Relaxed structures from a DFT study of an adlayer of atomic Al on Al-terminated θ-CuAl2(001)

They can include metastable forms and reference structures, such as a clean host or a free molecule. Learned potentials proposed many of the starting structures, and made any amorphous part.

A slab (Al84Cu24), relaxed in rev-vdW-DF2 with the first 48 atoms held:
108
Lattice="12.0884 0 0 0 12.0884 0 0 0 22.5" pbc="T T F"
Al 3.979 0.957 6
Al 10.023 0.957 6
Al 0.957 2.065 6
Al 7.001 2.065 6
Al 5.088 3.979 6
Al 11.132 3.979 6
Al 2.065 5.088 6
Al 8.11 5.088 6
Al 3.979 7.001 6
Al 10.023 7.001 6
Al 0.957 8.11 6
Al 7.001 8.11 6
Al 5.088 10.023 6
Al 11.132 10.023 6
Al 2.065 11.132 6
Al 8.11 11.132 6
Cu 0 0 7.218
Cu 6.044 0 7.218
Cu 3.022 3.022 7.218
Cu 9.066 3.022 7.218
Cu 0 6.044 7.218
Cu 6.044 6.044 7.218
Cu 3.022 9.066 7.218
Cu 9.066 9.066 7.218
Al 2.065 0.957 8.435
Al 8.11 0.957 8.435
Al 5.088 2.065 8.435
Al 11.132 2.065 8.435
Al 0.957 3.979 8.435
Al 7.001 3.979 8.435
Al 3.979 5.088 8.435
Al 10.023 5.088 8.435
Al 2.065 7.001 8.435
Al 8.11 7.001 8.435
Al 5.088 8.11 8.435
Al 11.132 8.11 8.435
Al 0.957 10.023 8.435
Al 7.001 10.023 8.435
Al 3.979 11.132 8.435
Al 10.023 11.132 8.435
Cu 0 0 9.653
Cu 6.044 0 9.653
Cu 3.022 3.022 9.653
Cu 9.066 3.022 9.653
Cu 0 6.044 9.653
Cu 6.044 6.044 9.653
Cu 3.022 9.066 9.653
Cu 9.066 9.066 9.653
Al 3.985 0.989 10.806
Al 10.029 0.988 10.806
Al 5.089 3.96 10.82
Al 11.134 3.96 10.82
Al 2.067 5.106 10.821
Al 8.111 5.106 10.819
Al 0.963 8.078 10.805
Al 7.007 8.078 10.806
Al 5.095 9.995 10.783
Al 11.139 9.995 10.782
Al 2.073 11.16 10.782
Al 8.117 11.16 10.783
Al 0.96 2.048 10.858
Al 7.004 2.047 10.857
Al 3.982 7.019 10.858
Al 10.026 7.019 10.857
Cu 3.013 3.017 12.137
Cu 9.056 3.016 12.136
Cu 6.035 6.049 12.136
Cu 12.079 6.051 12.136
Cu 3.023 9.088 12.127
Cu 9.066 9.087 12.126
Cu 0.001 12.067 12.126
Cu 6.045 12.067 12.126
Al 0.815 9.885 12.963
Al 6.859 9.886 12.966
Al 3.837 11.271 12.965
Al 9.882 11.268 12.964
Al 0.872 3.896 13.057
Al 6.917 3.896 13.053
Al 3.894 5.172 13.058
Al 9.938 5.17 13.053
Al 5.015 1.955 13.244
Al 11.056 1.953 13.244
Al 1.99 7.114 13.245
Al 8.036 7.112 13.245
Al 1.931 1.059 13.332
Al 7.975 1.056 13.331
Al 4.955 8.008 13.331
Al 10.995 8.01 13.332
Al 3.072 3.112 14.835
Al 9.109 3.113 14.832
Al 0.04 5.955 14.833
Al 6.096 5.952 14.834
Al 2.995 9.38 14.79
Al 9.032 9.382 14.791
Al 6.012 11.776 14.792
Al 12.06 11.773 14.79
Al 3.411 0.008 15.448
Al 9.462 0.014 15.445
Al 5.782 3.341 15.447
Al 11.814 3.342 15.448
Al 2.744 5.723 15.448
Al 8.806 5.726 15.448
Al 0.397 9.052 15.444
Al 6.432 9.058 15.449
Al 7.444 1.447 16.182
Al 1.397 1.453 16.179
Al 4.421 7.609 16.176
Al 10.464 7.625 16.184

A slab (Al85Cu24), relaxed in rev-vdW-DF2 with the first 48 atoms held:
109
Lattice="12.0884 0 0 0 12.0884 0 0 0 22.5" pbc="T T F"
Al 3.979 0.957 6
Al 10.023 0.957 6
Al 0.957 2.065 6
Al 7.001 2.065 6
Al 5.088 3.979 6
Al 11.132 3.979 6
Al 2.065 5.088 6
Al 8.11 5.088 6
Al 3.979 7.001 6
Al 10.023 7.001 6
Al 0.957 8.11 6
Al 7.001 8.11 6
Al 5.088 10.023 6
Al 11.132 10.023 6
Al 2.065 11.132 6
Al 8.11 11.132 6
Cu 0 0 7.218
Cu 6.044 0 7.218
Cu 3.022 3.022 7.218
Cu 9.066 3.022 7.218
Cu 0 6.044 7.218
Cu 6.044 6.044 7.218
Cu 3.022 9.066 7.218
Cu 9.066 9.066 7.218
Al 2.065 0.957 8.435
Al 8.11 0.957 8.435
Al 5.088 2.065 8.435
Al 11.132 2.065 8.435
Al 0.957 3.979 8.435
Al 7.001 3.979 8.435
Al 3.979 5.088 8.435
Al 10.023 5.088 8.435
Al 2.065 7.001 8.435
Al 8.11 7.001 8.435
Al 5.088 8.11 8.435
Al 11.132 8.11 8.435
Al 0.957 10.023 8.435
Al 7.001 10.023 8.435
Al 3.979 11.132 8.435
Al 10.023 11.132 8.435
Cu 0 0 9.653
Cu 6.044 0 9.653
Cu 3.022 3.022 9.653
Cu 9.066 3.022 9.653
Cu 0 6.044 9.653
Cu 6.044 6.044 9.653
Cu 3.022 9.066 9.653
Cu 9.066 9.066 9.653
Al 9.999 0.956 10.798
Al 0.959 2.04 10.788
Al 11.13 3.967 10.792
Al 2.084 5.095 10.814
Al 8.065 5.078 10.849
Al 3.958 6.983 10.809
Al 10.014 7.007 10.8
Al 7.027 8.091 10.83
Al 5.097 10.023 10.787
Al 11.145 9.996 10.83
Al 2.076 11.145 10.803
Al 8.117 11.154 10.804
Al 4.011 0.99 10.865
Al 6.998 2.079 10.876
Al 5.104 3.96 10.863
Al 0.956 8.098 10.86
Cu 6.056 0.038 12.143
Cu 3.025 2.994 12.126
Cu 9.037 3.067 12.135
Cu 0.026 6.045 12.117
Cu 2.985 9.058 12.12
Cu 9.094 9.067 12.131
Cu 12.072 12.062 12.104
Cu 6.042 6.041 12.164
Al 0.862 3.867 12.983
Al 9.918 5.237 12.956
Al 5.1 8.201 13.001
Al 2.022 0.949 13.12
Al 11.074 2.011 13.094
Al 3.923 5.055 13.133
Al 0.899 9.986 13.145
Al 7.026 10.003 13.054
Al 3.932 11.187 13.062
Al 9.932 11.237 13.067
Al 8.036 1.131 13.319
Al 2.031 7.029 13.302
Al 8.023 7.099 13.308
Al 11.094 8.033 13.268
Al 5.062 2.079 13.379
Al 6.989 4.007 13.398
Al 2.741 3.028 14.846
Al 0.053 5.69 14.791
Al 5.797 6.278 14.797
Al 3.18 9.121 14.79
Al 6.093 11.859 14.769
Al 12.014 0.09 14.862
Al 9.389 3.277 14.851
Al 9.021 9.21 14.906
Al 0.014 2.913 15.423
Al 9.679 6.383 15.352
Al 5.877 9.22 15.375
Al 2.619 11.737 15.393
Al 11.66 9.554 15.487
Al 3.146 5.769 15.616
Al 9.18 12.014 15.556
Al 5.138 3.845 15.733
Al 7.266 1.924 15.986
Al 1.345 7.658 16.04
Al 4.506 1.337 16.202
Al 7.604 4.738 16.215
Al 7.555 7.482 16.498

A slab (Al85Cu24), relaxed in rev-vdW-DF2 with the first 48 atoms held:
109
Lattice="12.0884 0 0 0 12.0884 0 0 0 22.5" pbc="T T F"
Al 3.979 0.957 6
Al 10.023 0.957 6
Al 0.957 2.065 6
Al 7.001 2.065 6
Al 5.088 3.979 6
Al 11.132 3.979 6
Al 2.065 5.088 6
Al 8.11 5.088 6
Al 3.979 7.001 6
Al 10.023 7.001 6
Al 0.957 8.11 6
Al 7.001 8.11 6
Al 5.088 10.023 6
Al 11.132 10.023 6
Al 2.065 11.132 6
Al 8.11 11.132 6
Cu 0 0 7.218
Cu 6.044 0 7.218
Cu 3.022 3.022 7.218
Cu 9.066 3.022 7.218
Cu 0 6.044 7.218
Cu 6.044 6.044 7.218
Cu 3.022 9.066 7.218
Cu 9.066 9.066 7.218
Al 2.065 0.957 8.435
Al 8.11 0.957 8.435
Al 5.088 2.065 8.435
Al 11.132 2.065 8.435
Al 0.957 3.979 8.435
Al 7.001 3.979 8.435
Al 3.979 5.088 8.435
Al 10.023 5.088 8.435
Al 2.065 7.001 8.435
Al 8.11 7.001 8.435
Al 5.088 8.11 8.435
Al 11.132 8.11 8.435
Al 0.957 10.023 8.435
Al 7.001 10.023 8.435
Al 3.979 11.132 8.435
Al 10.023 11.132 8.435
Cu 0 0 9.653
Cu 6.044 0 9.653
Cu 3.022 3.022 9.653
Cu 9.066 3.022 9.653
Cu 0 6.044 9.653
Cu 6.044 6.044 9.653
Cu 3.022 9.066 9.653
Cu 9.066 9.066 9.653
Al 3.951 0.929 10.788
Al 10.026 0.938 10.793
Al 0.937 2.094 10.781
Al 6.997 2.076 10.809
Al 5.098 3.975 10.809
Al 2.054 5.116 10.783
Al 3.961 7.004 10.793
Al 5.116 10.003 10.781
Al 8.138 11.121 10.783
Al 11.072 4.041 10.86
Al 8.113 5.091 10.877
Al 10.028 7.006 10.904
Al 0.946 8.13 10.853
Al 7.063 8.05 10.86
Al 11.153 10.012 10.853
Al 2.038 11.104 10.881
Cu 0.054 0.007 12.133
Cu 6.073 0.007 12.1
Cu 9.02 3.009 12.129
Cu 3.029 3.051 12.1
Cu 6.031 5.998 12.129
Cu 12.059 6.079 12.145
Cu 9.101 9.037 12.145
Cu 3.029 9.12 12.132
Al 8.213 0.815 13.04
Al 5.152 2.13 13.008
Al 11.159 2.13 12.996
Al 0.949 3.965 13.035
Al 3.837 5.191 13.04
Al 5.152 8.137 12.996
Al 6.987 10.015 13.035
Al 2.132 0.989 13.117
Al 4.011 11.198 13.118
Al 1.983 7.166 13.223
Al 10.188 11.049 13.224
Al 9.966 5.066 13.302
Al 8.087 6.944 13.302
Al 7.055 4.033 13.36
Al 11.155 8.132 13.399
Al 0.995 10.06 13.439
Al 0.009 0.332 14.811
Al 9.137 2.731 14.783
Al 2.96 3.156 14.832
Al 0.103 5.871 14.763
Al 5.753 6.115 14.783
Al 3.355 9.074 14.812
Al 8.894 9.169 14.762
Al 6.178 12.027 14.832
Al 3.487 0.466 15.422
Al 0.025 3.034 15.404
Al 6.057 9.091 15.404
Al 5.643 2.622 15.543
Al 3.009 6.034 15.498
Al 9.055 12.076 15.497
Al 1.127 8.083 15.961
Al 11.102 10.197 15.966
Al 7.463 4.44 16.147
Al 10.165 4.798 16.213
Al 7.821 7.142 16.213
Al 10.533 7.511 16.196
Al 1.678 10.744 16.182

A slab (Al85Cu24), relaxed in rev-vdW-DF2 with the first 48 atoms held:
109
Lattice="12.0884 0 0 0 12.0884 0 0 0 22.5" pbc="T T F"
Al 3.979 0.957 6
Al 10.023 0.957 6
Al 0.957 2.065 6
Al 7.001 2.065 6
Al 5.088 3.979 6
Al 11.132 3.979 6
Al 2.065 5.088 6
Al 8.11 5.088 6
Al 3.979 7.001 6
Al 10.023 7.001 6
Al 0.957 8.11 6
Al 7.001 8.11 6
Al 5.088 10.023 6
Al 11.132 10.023 6
Al 2.065 11.132 6
Al 8.11 11.132 6
Cu 0 0 7.218
Cu 6.044 0 7.218
Cu 3.022 3.022 7.218
Cu 9.066 3.022 7.218
Cu 0 6.044 7.218
Cu 6.044 6.044 7.218
Cu 3.022 9.066 7.218
Cu 9.066 9.066 7.218
Al 2.065 0.957 8.435
Al 8.11 0.957 8.435
Al 5.088 2.065 8.435
Al 11.132 2.065 8.435
Al 0.957 3.979 8.435
Al 7.001 3.979 8.435
Al 3.979 5.088 8.435
Al 10.023 5.088 8.435
Al 2.065 7.001 8.435
Al 8.11 7.001 8.435
Al 5.088 8.11 8.435
Al 11.132 8.11 8.435
Al 0.957 10.023 8.435
Al 7.001 10.023 8.435
Al 3.979 11.132 8.435
Al 10.023 11.132 8.435
Cu 0 0 9.653
Cu 6.044 0 9.653
Cu 3.022 3.022 9.653
Cu 9.066 3.022 9.653
Cu 0 6.044 9.653
Cu 6.044 6.044 9.653
Cu 3.022 9.066 9.653
Cu 9.066 9.066 9.653
Al 3.97 0.949 10.794
Al 10.037 0.951 10.794
Al 0.977 2.065 10.844
Al 7.023 2.084 10.787
Al 5.109 3.975 10.804
Al 2.037 5.094 10.786
Al 8.13 5.113 10.827
Al 3.964 7.028 10.823
Al 5.095 9.998 10.784
Al 11.134 9.992 10.8
Al 2.064 11.14 10.829
Al 8.117 11.128 10.802
Al 11.146 3.996 10.852
Al 10.013 7.004 10.868
Al 0.949 8.085 10.875
Al 6.999 8.079 10.862
Cu 0.025 0.013 12.118
Cu 6.076 0.042 12.097
Cu 3.051 2.974 12.118
Cu 9.119 3.018 12.115
Cu 6.003 6.064 12.144
Cu 8.987 9.055 12.147
Cu 12.064 6.035 12.185
Cu 2.987 9.081 12.153
Al 3.767 5.206 12.914
Al 8.192 0.916 13.041
Al 5.211 2.147 13.041
Al 6.83 9.976 13.024
Al 3.987 11.229 13.016
Al 11.242 2.124 13.067
Al 7.108 4.031 13.128
Al 0.797 9.972 13.086
Al 10.03 11.103 13.078
Al 1.075 4.003 13.217
Al 9.908 5.129 13.249
Al 10.982 8.05 13.238
Al 2.019 0.988 13.328
Al 4.972 8.057 13.348
Al 7.968 7.06 13.405
Al 1.948 7.152 13.384
Al 6.239 0.224 14.831
Al 9.167 2.758 14.84
Al 3.347 2.984 14.796
Al 5.626 5.701 14.806
Al 2.884 9.434 14.801
Al 11.953 12.02 14.82
Al 12.081 5.908 14.918
Al 8.756 9.443 14.939
Al 9.136 0.027 15.449
Al 2.771 5.467 15.396
Al 5.645 9.794 15.427
Al 6.162 2.966 15.483
Al 11.784 3.26 15.463
Al 11.7 9.373 15.491
Al 3.562 12.006 15.525
Al 8.105 5.047 15.623
Al 9.86 7.121 15.711
Al 1.557 1.494 16.136
Al 7.136 7.563 16.149
Al 4.322 7.586 16.266
Al 1.559 7.669 16.368

A slab (Al85Cu24), relaxed in rev-vdW-DF2 with the first 48 atoms held:
109
Lattice="12.0884 0 0 0 12.0884 0 0 0 22.5" pbc="T T F"
Al 3.979 0.957 6
Al 10.023 0.957 6
Al 0.957 2.065 6
Al 7.001 2.065 6
Al 5.088 3.979 6
Al 11.132 3.979 6
Al 2.065 5.088 6
Al 8.11 5.088 6
Al 3.979 7.001 6
Al 10.023 7.001 6
Al 0.957 8.11 6
Al 7.001 8.11 6
Al 5.088 10.023 6
Al 11.132 10.023 6
Al 2.065 11.132 6
Al 8.11 11.132 6
Cu 0 0 7.218
Cu 6.044 0 7.218
Cu 3.022 3.022 7.218
Cu 9.066 3.022 7.218
Cu 0 6.044 7.218
Cu 6.044 6.044 7.218
Cu 3.022 9.066 7.218
Cu 9.066 9.066 7.218
Al 2.065 0.957 8.435
Al 8.11 0.957 8.435
Al 5.088 2.065 8.435
Al 11.132 2.065 8.435
Al 0.957 3.979 8.435
Al 7.001 3.979 8.435
Al 3.979 5.088 8.435
Al 10.023 5.088 8.435
Al 2.065 7.001 8.435
Al 8.11 7.001 8.435
Al 5.088 8.11 8.435
Al 11.132 8.11 8.435
Al 0.957 10.023 8.435
Al 7.001 10.023 8.435
Al 3.979 11.132 8.435
Al 10.023 11.132 8.435
Cu 0 0 9.653
Cu 6.044 0 9.653
Cu 3.022 3.022 9.653
Cu 9.066 3.022 9.653
Cu 0 6.044 9.653
Cu 6.044 6.044 9.653
Cu 3.022 9.066 9.653
Cu 9.066 9.066 9.653
Al 10.045 0.983 10.839
Al 0.97 2.025 10.847
Al 6.981 2.069 10.807
Al 5.086 3.96 10.799
Al 11.126 3.966 10.801
Al 2.079 5.085 10.796
Al 8.14 5.103 10.826
Al 4.007 7.008 10.792
Al 0.941 8.123 10.8
Al 6.978 8.121 10.804
Al 11.138 10.004 10.805
Al 8.112 11.14 10.798
Al 3.965 0.952 10.864
Al 10.038 7.003 10.862
Al 5.048 10.056 10.869
Al 2.082 11.155 10.862
Cu 2.974 3.012 12.126
Cu 9.063 3.048 12.132
Cu 6.07 6.032 12.101
Cu 0.007 6.06 12.117
Cu 9.063 9.033 12.12
Cu 3.028 9.09 12.131
Cu 6.026 12.086 12.133
Cu 0.015 0.003 12.165
Al 0.805 3.86 12.971
Al 2.191 6.904 12.968
Al 9.953 11.136 13.025
Al 8.139 0.974 13.058
Al 6.895 3.892 13.074
Al 4.05 5.025 13.11
Al 8.148 6.933 13.119
Al 0.884 9.899 13.081
Al 6.915 9.945 13.056
Al 4.944 2.003 13.231
Al 5.043 8.032 13.174
Al 11.009 1.97 13.338
Al 10.109 5.039 13.255
Al 11.041 8.004 13.339
Al 2.06 0.984 13.389
Al 3.959 11.142 13.356
Al 6.281 0.033 14.773
Al 0.395 6.111 14.81
Al 2.901 8.908 14.781
Al 9.004 9.197 14.797
Al 11.975 11.849 14.761
Al 8.879 3.008 14.915
Al 2.754 3.423 14.906
Al 5.992 5.952 14.879
Al 11.725 3.669 15.368
Al 3.187 6.166 15.411
Al 6.41 8.663 15.412
Al 8.91 11.883 15.381
Al 6.012 3.079 15.525
Al 8.643 5.683 15.474
Al 0.253 9.248 15.642
Al 3.948 1.055 15.677
Al 10.533 7.42 16.101
Al 4.632 10.498 16.122
Al 1.283 1.567 16.193
Al 10.636 1.499 16.41
Al 2.064 11.087 16.453

A slab (Al86Cu24), relaxed in rev-vdW-DF2 with the first 48 atoms held:
110
Lattice="12.0884 0 0 0 12.0884 0 0 0 22.5" pbc="T T F"
Al 3.979 0.957 6
Al 10.023 0.957 6
Al 0.957 2.065 6
Al 7.001 2.065 6
Al 5.088 3.979 6
Al 11.132 3.979 6
Al 2.065 5.088 6
Al 8.11 5.088 6
Al 3.979 7.001 6
Al 10.023 7.001 6
Al 0.957 8.11 6
Al 7.001 8.11 6
Al 5.088 10.023 6
Al 11.132 10.023 6
Al 2.065 11.132 6
Al 8.11 11.132 6
Cu 0 0 7.218
Cu 6.044 0 7.218
Cu 3.022 3.022 7.218
Cu 9.066 3.022 7.218
Cu 0 6.044 7.218
Cu 6.044 6.044 7.218
Cu 3.022 9.066 7.218
Cu 9.066 9.066 7.218
Al 2.065 0.957 8.435
Al 8.11 0.957 8.435
Al 5.088 2.065 8.435
Al 11.132 2.065 8.435
Al 0.957 3.979 8.435
Al 7.001 3.979 8.435
Al 3.979 5.088 8.435
Al 10.023 5.088 8.435
Al 2.065 7.001 8.435
Al 8.11 7.001 8.435
Al 5.088 8.11 8.435
Al 11.132 8.11 8.435
Al 0.957 10.023 8.435
Al 7.001 10.023 8.435
Al 3.979 11.132 8.435
Al 10.023 11.132 8.435
Cu 0 0 9.653
Cu 6.044 0 9.653
Cu 3.022 3.022 9.653
Cu 9.066 3.022 9.653
Cu 0 6.044 9.653
Cu 6.044 6.044 9.653
Cu 3.022 9.066 9.653
Cu 9.066 9.066 9.653
Al 10.038 0.935 10.776
Al 3.955 0.95 10.795
Al 0.996 2.07 10.837
Al 6.982 2.084 10.777
Al 5.072 3.979 10.836
Al 11.158 3.992 10.776
Al 2.036 5.104 10.828
Al 8.127 5.123 10.785
Al 3.957 7.021 10.847
Al 6.987 8.075 10.825
Al 5.081 9.997 10.757
Al 11.165 9.99 10.826
Al 8.127 11.12 10.785
Al 10.044 7.037 10.885
Al 0.948 8.11 10.89
Al 2.043 11.116 10.873
Cu 0.04 0.046 12.138
Cu 6.091 0.04 12.105
Cu 3.029 3.03 12.139
Cu 9.064 2.984 12.089
Cu 6.007 6.022 12.131
Cu 9.009 9.025 12.147
Cu 12.035 6.069 12.188
Cu 3.006 9.088 12.17
Al 6.777 9.931 12.926
Al 8.267 0.823 12.979
Al 11.237 2.268 12.956
Al 9.89 5.116 13.013
Al 3.778 5.244 13.046
Al 3.969 11.234 12.974
Al 5.07 2.038 13.146
Al 7.007 3.905 13.055
Al 10.125 11.004 13.154
Al 1.099 4.085 13.297
Al 7.976 7.004 13.321
Al 1.877 7.187 13.333
Al 2.073 1.057 13.354
Al 4.998 7.954 13.368
Al 11.023 8.134 13.449
Al 0.862 10.071 13.366
Al 11.855 0.305 14.714
Al 6.35 0.187 14.847
Al 9.047 2.777 14.789
Al 5.87 5.63 14.815
Al 8.666 9.316 14.759
Al 3.115 9.368 14.835
Al 11.805 5.837 14.931
Al 3.356 3.17 14.959
Al 3.72 0.051 15.431
Al 8.796 5.36 15.426
Al 5.84 9.703 15.413
Al 9.079 0.025 15.461
Al 6.177 2.957 15.468
Al 11.711 3.164 15.452
Al 2.559 5.734 15.504
Al 0.827 8.18 15.802
Al 10.894 10.193 16.036
Al 1.611 1.548 16.247
Al 7.31 7.486 16.21
Al 10.198 7.605 16.244
Al 4.523 7.48 16.259
Al 1.396 10.876 16.265

A slab (Al86Cu24), relaxed in rev-vdW-DF2 with the first 48 atoms held:
110
Lattice="12.0884 0 0 0 12.0884 0 0 0 22.5" pbc="T T F"
Al 3.979 0.957 6
Al 10.023 0.957 6
Al 0.957 2.065 6
Al 7.001 2.065 6
Al 5.088 3.979 6
Al 11.132 3.979 6
Al 2.065 5.088 6
Al 8.11 5.088 6
Al 3.979 7.001 6
Al 10.023 7.001 6
Al 0.957 8.11 6
Al 7.001 8.11 6
Al 5.088 10.023 6
Al 11.132 10.023 6
Al 2.065 11.132 6
Al 8.11 11.132 6
Cu 0 0 7.218
Cu 6.044 0 7.218
Cu 3.022 3.022 7.218
Cu 9.066 3.022 7.218
Cu 0 6.044 7.218
Cu 6.044 6.044 7.218
Cu 3.022 9.066 7.218
Cu 9.066 9.066 7.218
Al 2.065 0.957 8.435
Al 8.11 0.957 8.435
Al 5.088 2.065 8.435
Al 11.132 2.065 8.435
Al 0.957 3.979 8.435
Al 7.001 3.979 8.435
Al 3.979 5.088 8.435
Al 10.023 5.088 8.435
Al 2.065 7.001 8.435
Al 8.11 7.001 8.435
Al 5.088 8.11 8.435
Al 11.132 8.11 8.435
Al 0.957 10.023 8.435
Al 7.001 10.023 8.435
Al 3.979 11.132 8.435
Al 10.023 11.132 8.435
Cu 0 0 9.653
Cu 6.044 0 9.653
Cu 3.022 3.022 9.653
Cu 9.066 3.022 9.653
Cu 0 6.044 9.653
Cu 6.044 6.044 9.653
Cu 3.022 9.066 9.653
Cu 9.066 9.066 9.653
Al 10.002 0.926 10.838
Al 0.956 2.06 10.793
Al 11.128 3.947 10.78
Al 8.039 5.042 10.848
Al 2.08 5.093 10.798
Al 3.971 6.992 10.827
Al 9.985 6.973 10.765
Al 0.94 8.144 10.764
Al 7.003 8.142 10.777
Al 5.105 10.05 10.802
Al 2.091 11.126 10.825
Al 4.043 0.991 10.851
Al 7.006 2.053 10.899
Al 5.101 3.973 10.868
Al 11.121 10.063 10.854
Al 8.122 11.136 10.868
Cu 9.031 3.013 12.128
Cu 3.033 3.066 12.127
Cu 12.08 6.002 12.103
Cu 6.004 6.062 12.126
Cu 3.041 9.054 12.12
Cu 9.142 9.085 12.129
Cu 0.034 12.042 12.149
Cu 6.082 0.018 12.163
Al 2.22 0.896 12.964
Al 0.874 3.894 13.038
Al 9.931 5.167 12.976
Al 2.086 6.954 13.026
Al 8.098 7.042 13.049
Al 11.293 8.166 12.951
Al 5.25 8.282 13.004
Al 11.057 1.982 13.146
Al 4.022 11.049 13.17
Al 5.097 2.126 13.275
Al 6.954 4.023 13.304
Al 4.017 5.066 13.335
Al 1.086 10.041 13.341
Al 7.24 10.132 13.297
Al 8.142 0.957 13.387
Al 10.074 11.148 13.428
Al 0.305 0.213 14.745
Al 9.207 3.218 14.739
Al 2.779 2.957 14.782
Al 11.887 5.777 14.825
Al 6.099 6.345 14.789
Al 9.332 8.758 14.841
Al 5.907 12.025 14.805
Al 3.188 8.862 14.879
Al 3.175 0.227 15.437
Al 9.044 6.056 15.402
Al 0.22 8.355 15.378
Al 0.019 3.021 15.475
Al 2.461 6.237 15.517
Al 5.994 9.077 15.506
Al 8.098 10.905 15.977
Al 10.252 1.112 16.138
Al 7.604 1.543 16.193
Al 4.955 2.085 16.194
Al 7.156 4.255 16.196
Al 4.456 4.692 16.169
Al 10.839 10.571 16.199
Al 1.516 10.459 16.348

A slab (Al86Cu24), relaxed in rev-vdW-DF2 with the first 48 atoms held:
110
Lattice="12.0884 0 0 0 12.0884 0 0 0 22.5" pbc="T T F"
Al 3.979 0.957 6
Al 10.023 0.957 6
Al 0.957 2.065 6
Al 7.001 2.065 6
Al 5.088 3.979 6
Al 11.132 3.979 6
Al 2.065 5.088 6
Al 8.11 5.088 6
Al 3.979 7.001 6
Al 10.023 7.001 6
Al 0.957 8.11 6
Al 7.001 8.11 6
Al 5.088 10.023 6
Al 11.132 10.023 6
Al 2.065 11.132 6
Al 8.11 11.132 6
Cu 0 0 7.218
Cu 6.044 0 7.218
Cu 3.022 3.022 7.218
Cu 9.066 3.022 7.218
Cu 0 6.044 7.218
Cu 6.044 6.044 7.218
Cu 3.022 9.066 7.218
Cu 9.066 9.066 7.218
Al 2.065 0.957 8.435
Al 8.11 0.957 8.435
Al 5.088 2.065 8.435
Al 11.132 2.065 8.435
Al 0.957 3.979 8.435
Al 7.001 3.979 8.435
Al 3.979 5.088 8.435
Al 10.023 5.088 8.435
Al 2.065 7.001 8.435
Al 8.11 7.001 8.435
Al 5.088 8.11 8.435
Al 11.132 8.11 8.435
Al 0.957 10.023 8.435
Al 7.001 10.023 8.435
Al 3.979 11.132 8.435
Al 10.023 11.132 8.435
Cu 0 0 9.653
Cu 6.044 0 9.653
Cu 3.022 3.022 9.653
Cu 9.066 3.022 9.653
Cu 0 6.044 9.653
Cu 6.044 6.044 9.653
Cu 3.022 9.066 9.653
Cu 9.066 9.066 9.653
Al 10.049 0.952 10.793
Al 6.984 2.079 10.782
Al 5.079 3.957 10.804
Al 11.144 3.971 10.815
Al 2.054 5.103 10.793
Al 8.135 5.108 10.781
Al 3.964 7.013 10.784
Al 0.965 8.11 10.848
Al 6.96 8.131 10.792
Al 8.128 11.128 10.807
Al 2.081 11.154 10.848
Al 3.963 0.94 10.851
Al 0.972 2.019 10.868
Al 10.065 7.004 10.869
Al 11.167 10.006 10.859
Al 5.062 10.058 10.853
Cu 3.012 3.022 12.118
Cu 9.064 3.078 12.132
Cu 6.002 6.013 12.108
Cu 9.085 9.038 12.117
Cu 3.054 9.109 12.068
Cu 6.037 12.08 12.149
Cu 0.046 6.056 12.16
Cu 0.02 12.072 12.161
Al 8.243 0.916 12.934
Al 0.864 3.866 13.034
Al 6.894 3.878 13.03
Al 3.818 5.242 12.992
Al 8.09 6.885 13.011
Al 5.017 8.073 13.127
Al 6.93 9.955 13.112
Al 11.047 1.989 13.182
Al 10.089 5.109 13.229
Al 1.078 10.065 13.191
Al 10.046 11.037 13.234
Al 2.137 0.925 13.333
Al 4.971 1.985 13.252
Al 2.018 7.257 13.31
Al 11.222 8.098 13.305
Al 4.057 11.005 13.438
Al 8.935 8.869 14.648
Al 6.4 0.146 14.726
Al 3 3.28 14.74
Al 5.881 5.846 14.816
Al 8.958 3.142 14.866
Al 0.248 5.894 14.886
Al 11.995 12.052 14.862
Al 9.199 0.502 15.383
Al 11.792 3.245 15.431
Al 8.619 5.892 15.445
Al 6.346 8.462 15.411
Al 6.144 3.117 15.498
Al 3.034 5.929 15.5
Al 3.557 8.607 15.489
Al 0.799 8.784 15.52
Al 2.368 11.116 15.604
Al 4.289 1.245 16.091
Al 1.608 1.546 16.245
Al 10.63 7.504 16.206
Al 10.508 10.287 16.311
Al 7.735 10.564 16.486
Al 4.981 10.703 16.454
